Relaxed point defects in Gd2WO6 (P212121)

Each is one defect in a periodic cell, named by the atoms that it adds and removes. Nearby atoms may have rearranged, and its site needn't be the most stable one. Unless it was free, the lattice is the bulk crystal's, which may come from another functional.

One interstitial Cu atom (CuGd16O48W8, net moment 1 μB), relaxed in r2SCAN with the lattice free:
73
Lattice="-5.3249 -9.1696 -0.0354 -5.2826 9.1453 0.0118 5.2814 -0.0134 -10.027" pbc="T T T"
O -1.313 0.84 -9.916
O 3.978 0.785 -9.944
O 0.334 -1.422 -9.758
Gd -0.145 -3.666 -9.72
O 0.503 7.718 -9.713
Gd -0.121 5.499 -9.643
O -4.131 1.012 -9.316
O 1.209 0.972 -9.344
Gd 2.817 2.547 -8.766
Gd -2.461 2.548 -8.742
W -5.526 -0.059 -8.482
W -0.199 -0.047 -8.473
O -1.655 -1.251 -8.184
O -1.606 7.84 -8.237
O -0.902 -5.101 -8.015
O -0.898 4.096 -7.934
O -4.316 -3.358 -7.656
O 0.992 -3.353 -7.689
O -1.075 -7.945 -7.41
O -0.987 1.243 -7.373
O -4.412 -0.486 -7.082
O 0.934 -0.488 -7.091
O -3.621 3.281 -6.831
O 1.681 3.295 -6.818
W 0.21 -4.679 -6.605
W 0.238 4.485 -6.52
Gd -2.86 -2.053 -6.326
Gd -2.803 7.085 -6.299
O -1.209 -3.593 -5.773
O -1.187 5.54 -5.669
O -5.72 3.132 -5.352
Gd -5.252 0.902 -5.314
Gd 0.129 0.884 -5.331
O -0.384 3.119 -5.296
O -3.991 -3.82 -5.115
O -3.967 5.333 -5.132
O -6.621 -0.911 -4.982
O -1.369 -0.862 -4.935
O -3.086 -7.816 -4.743
Gd -2.548 -5.606 -4.674
O -3.102 1.381 -4.712
Gd -2.51 3.604 -4.658
O 1.389 -1.092 -4.361
O -3.857 -1.079 -4.334
Gd -0.207 -2.668 -3.853
Gd -5.497 -2.621 -3.747
W -7.762 -0.074 -3.538
W -2.476 0.037 -3.528
O -1.019 1.232 -3.228
O -6.263 1.269 -3.216
O -1.76 -4.164 -2.981
O -1.743 5.011 -2.932
O -3.648 -5.875 -2.635
O -3.643 3.299 -2.633
O -6.911 -1.285 -2.388
O -1.596 -1.269 -2.362
O -3.564 0.391 -2.079
O -8.992 0.291 -2.019
O -4.315 -3.356 -1.821
O -4.332 5.805 -1.815
Cu 0.12 -0.91 -1.617
W -2.856 -4.545 -1.544
W -2.878 4.616 -1.518
Gd -5.158 1.972 -1.382
Gd -5.112 -7.131 -1.321
O -6.775 -5.623 -0.715
O -6.734 3.556 -0.674
O -7.557 -3.194 -0.329
O -2.236 -3.169 -0.326
Gd -2.805 -0.952 -0.327
Gd -7.932 -0.946 -0.319
O -3.966 -5.408 -0.102
O -3.963 3.755 -0.08
